Relaxed structures: Pm-3m NdCd(100) on Fm-3m Cu(100)

4 cells of NdCd(100) on 9 of Cu(100), with [001] along [011]; the film is strained by −1.0% and −1.0% in the plane and +1.9% along its normal. The learned potential PET-MAD placed the film on the substrate, for up to three pairs of terminations. DFT then relaxed up to 6 Å on each side of the interface, with the rest of the substrate held and the rest of the film rigid, and the same atoms of each slab alone.

The interface (16 Cd, 63 Cu and 16 Nd atoms), relaxed in r2SCAN+rVV10:
95
Lattice="7.5718 0 0 0 7.5718 0 0 0 40.32" pbc="T T F"
Cu 0 2.523 6.617
Cu 2.524 2.523 6.617
Cu 5.048 2.523 6.617
Cu 0 5.047 6.617
Cu 2.524 5.047 6.617
Cu 5.048 5.047 6.617
Cu 0 7.57 6.617
Cu 2.524 7.57 6.617
Cu 5.048 7.57 6.617
Cu 1.261 1.261 8.335
Cu 3.785 1.261 8.335
Cu 6.309 1.261 8.335
Cu 1.261 3.784 8.335
Cu 3.785 3.784 8.335
Cu 6.309 3.784 8.335
Cu 1.261 6.308 8.335
Cu 3.785 6.308 8.335
Cu 6.309 6.308 8.335
Cu 0.001 0.001 10.113
Cu 2.525 0.001 10.113
Cu 5.048 0.001 10.113
Cu 0.001 2.525 10.113
Cu 2.525 2.525 10.113
Cu 5.048 2.525 10.113
Cu 0.001 5.049 10.113
Cu 2.525 5.049 10.113
Cu 5.048 5.049 10.113
Cu 1.262 1.262 11.867
Cu 3.786 1.262 11.867
Cu 6.31 1.262 11.867
Cu 1.262 3.786 11.867
Cu 3.786 3.786 11.867
Cu 6.31 3.786 11.867
Cu 1.262 6.31 11.867
Cu 3.786 6.31 11.867
Cu 6.31 6.31 11.867
Cu 5.045 2.525 13.64
Cu 0.024 2.525 13.652
Cu 2.506 2.525 13.655
Cu 0.026 5.069 13.665
Cu 2.505 5.07 13.666
Cu 5.046 5.068 13.654
Cu 0.025 7.549 13.664
Cu 2.505 7.549 13.666
Cu 5.045 7.55 13.653
Cu 6.339 1.233 15.345
Cu 6.34 3.815 15.349
Cu 3.757 1.232 15.362
Cu 3.756 3.817 15.366
Cu 1.268 1.226 15.463
Cu 1.268 3.822 15.467
Cu 3.752 6.309 15.475
Cu 6.347 6.308 15.458
Cu 1.27 6.308 15.592
Cu 5.055 2.522 16.93
Cu 5.058 0.051 17.118
Cu 2.574 2.522 17.134
Cu 7.522 2.522 17.105
Cu 5.059 4.997 17.125
Cu 7.519 0.055 17.335
Cu 7.52 4.992 17.345
Cu 2.581 0.055 17.377
Cu 2.582 4.993 17.389
Nd 1.184 2.549 19.639
Nd 4.957 2.547 19.603
Nd 4.95 6.329 19.638
Nd 1.18 6.332 19.704
Cd 3.101 0.682 21.615
Cd 6.828 0.68 21.61
Cd 3.1 4.409 21.617
Cd 6.829 4.411 21.611
Nd 1.181 6.331 23.547
Nd 1.18 2.545 23.557
Nd 4.966 2.546 23.603
Nd 4.967 6.331 23.558
Cd 3.074 0.652 25.506
Cd 6.86 0.652 25.506
Cd 3.074 4.438 25.506
Cd 6.86 4.438 25.506
Nd 1.181 2.545 27.454
Nd 4.967 2.545 27.454
Nd 1.181 6.331 27.454
Nd 4.967 6.331 27.454
Cd 3.081 0.653 29.51
Cd 6.867 0.653 29.51
Cd 3.081 4.439 29.51
Cd 6.867 4.439 29.51
Nd 1.185 2.538 31.564
Nd 4.97 2.538 31.564
Nd 1.185 6.324 31.564
Nd 4.97 6.324 31.564
Cd 3.08 0.646 33.508
Cd 6.866 0.646 33.508
Cd 3.08 4.432 33.508
Cd 6.866 4.432 33.508

The strained slab of Pm-3m NdCd(100) alone (16 Cd and 16 Nd atoms), relaxed in r2SCAN+rVV10:
32
Lattice="7.5718 0 0 0 7.5718 0 0 0 28" pbc="T T F"
Nd 1.197 2.54 7.22
Nd 4.982 2.541 7.233
Nd 1.196 6.326 7.237
Nd 4.984 6.327 7.25
Cd 3.081 0.658 9.054
Cd 6.884 0.66 9.056
Cd 3.082 4.425 9.054
Cd 6.883 4.423 9.055
Nd 1.197 2.543 11.079
Nd 4.982 2.541 11.074
Nd 1.195 6.329 11.072
Nd 4.982 6.328 11.067
Cd 3.089 0.65 13.025
Cd 6.875 0.65 13.025
Cd 3.089 4.436 13.025
Cd 6.875 4.436 13.025
Nd 1.196 2.543 14.973
Nd 4.982 2.543 14.973
Nd 1.196 6.329 14.973
Nd 4.982 6.329 14.973
Cd 3.096 0.651 17.029
Cd 6.882 0.651 17.029
Cd 3.096 4.437 17.029
Cd 6.882 4.437 17.029
Nd 1.199 2.537 19.083
Nd 4.985 2.537 19.083
Nd 1.199 6.322 19.083
Nd 4.985 6.322 19.083
Cd 3.094 0.644 21.027
Cd 6.88 0.644 21.027
Cd 3.094 4.43 21.027
Cd 6.88 4.43 21.027

The interface (16 Cd, 63 Cu and 16 Nd atoms), relaxed in r2SCAN+rVV10:
95
Lattice="7.5718 0 0 0 7.5718 0 0 0 40.32" pbc="T T F"
Cu 0 2.523 7.109
Cu 2.524 2.523 7.109
Cu 5.048 2.523 7.109
Cu 0 5.047 7.109
Cu 2.524 5.047 7.109
Cu 5.048 5.047 7.109
Cu 0 7.57 7.109
Cu 2.524 7.57 7.109
Cu 5.048 7.57 7.109
Cu 1.261 1.261 8.826
Cu 3.785 1.261 8.826
Cu 6.309 1.261 8.826
Cu 1.261 3.784 8.826
Cu 3.785 3.784 8.826
Cu 6.309 3.784 8.826
Cu 1.261 6.308 8.826
Cu 3.785 6.308 8.826
Cu 6.309 6.308 8.826
Cu 0.001 0.001 10.604
Cu 2.525 0.001 10.604
Cu 5.048 0.001 10.604
Cu 0.001 2.525 10.604
Cu 2.525 2.525 10.604
Cu 5.048 2.525 10.604
Cu 0.001 5.049 10.604
Cu 2.525 5.049 10.604
Cu 5.048 5.049 10.604
Cu 1.262 1.262 12.358
Cu 3.786 1.262 12.358
Cu 6.31 1.262 12.358
Cu 1.262 3.786 12.358
Cu 3.786 3.786 12.358
Cu 6.31 3.786 12.358
Cu 1.262 6.31 12.358
Cu 3.786 6.31 12.358
Cu 6.31 6.31 12.358
Cu 0.009 0.009 14.134
Cu 2.524 0.003 14.142
Cu 5.04 0.009 14.134
Cu 0.004 2.524 14.142
Cu 2.524 2.524 14.138
Cu 5.045 2.524 14.142
Cu 0.009 5.039 14.134
Cu 2.524 5.045 14.142
Cu 5.04 5.039 14.134
Cu 6.311 6.311 15.849
Cu 1.273 1.272 15.938
Cu 3.777 1.272 15.938
Cu 6.311 1.27 15.9
Cu 1.273 3.776 15.938
Cu 3.777 3.776 15.938
Cu 6.311 3.779 15.9
Cu 1.27 6.311 15.9
Cu 3.78 6.311 15.9
Cu 5.092 5.091 17.633
Cu 7.53 5.091 17.634
Cu 5.092 7.529 17.634
Cu 7.53 7.53 17.634
Cu 5.09 2.525 17.698
Cu 7.532 2.525 17.698
Cu 2.525 5.09 17.698
Cu 2.525 7.531 17.699
Cu 2.525 2.524 17.758
Cd 1.055 1.054 19.659
Cd 3.998 1.055 19.659
Cd 1.055 3.997 19.658
Cd 3.997 3.996 19.658
Nd 6.312 6.312 20.332
Nd 6.312 2.528 21.192
Nd 2.527 6.311 21.191
Nd 2.527 2.527 22.01
Cd 0.353 0.353 23.017
Cd 4.701 0.353 23.017
Cd 0.354 4.701 23.022
Cd 4.7 4.701 23.022
Nd 2.527 2.53 25.133
Nd 6.313 2.53 25.133
Nd 2.527 6.316 25.133
Nd 6.313 6.316 25.133
Cd 0.634 0.637 27.081
Cd 4.42 0.637 27.081
Cd 0.634 4.423 27.081
Cd 4.42 4.423 27.081
Nd 2.526 2.531 29.113
Nd 6.312 2.531 29.113
Nd 2.526 6.317 29.113
Nd 6.312 6.317 29.113
Cd 0.636 0.634 31.219
Cd 4.422 0.634 31.219
Cd 0.636 4.419 31.219
Cd 4.422 4.419 31.219
Nd 2.527 2.525 33.108
Nd 6.313 2.525 33.108
Nd 2.527 6.311 33.108
Nd 6.313 6.311 33.108

The strained slab of Pm-3m NdCd(100) alone (16 Cd and 16 Nd atoms), relaxed in r2SCAN+rVV10:
32
Lattice="7.5718 0 0 0 7.5718 0 0 0 28" pbc="T T F"
Cd 0.64 0.642 7.167
Cd 4.426 0.642 7.167
Cd 0.64 4.427 7.167
Cd 4.426 4.427 7.167
Nd 2.532 2.535 9.066
Nd 6.318 2.535 9.066
Nd 2.532 6.32 9.066
Nd 6.318 6.32 9.066
Cd 0.639 0.643 11.062
Cd 4.424 0.643 11.062
Cd 0.639 4.429 11.062
Cd 4.424 4.429 11.062
Nd 2.53 2.538 13.043
Nd 6.316 2.538 13.043
Nd 2.53 6.323 13.043
Nd 6.316 6.323 13.043
Cd 0.637 0.644 14.991
Cd 4.423 0.644 14.991
Cd 0.637 4.43 14.991
Cd 4.423 4.43 14.991
Nd 2.53 2.538 17.022
Nd 6.316 2.538 17.022
Nd 2.53 6.324 17.022
Nd 6.316 6.324 17.022
Cd 0.64 0.641 19.128
Cd 4.426 0.641 19.128
Cd 0.64 4.427 19.128
Cd 4.426 4.427 19.128
Nd 2.531 2.533 21.017
Nd 6.317 2.533 21.017
Nd 2.531 6.318 21.017
Nd 6.317 6.318 21.017
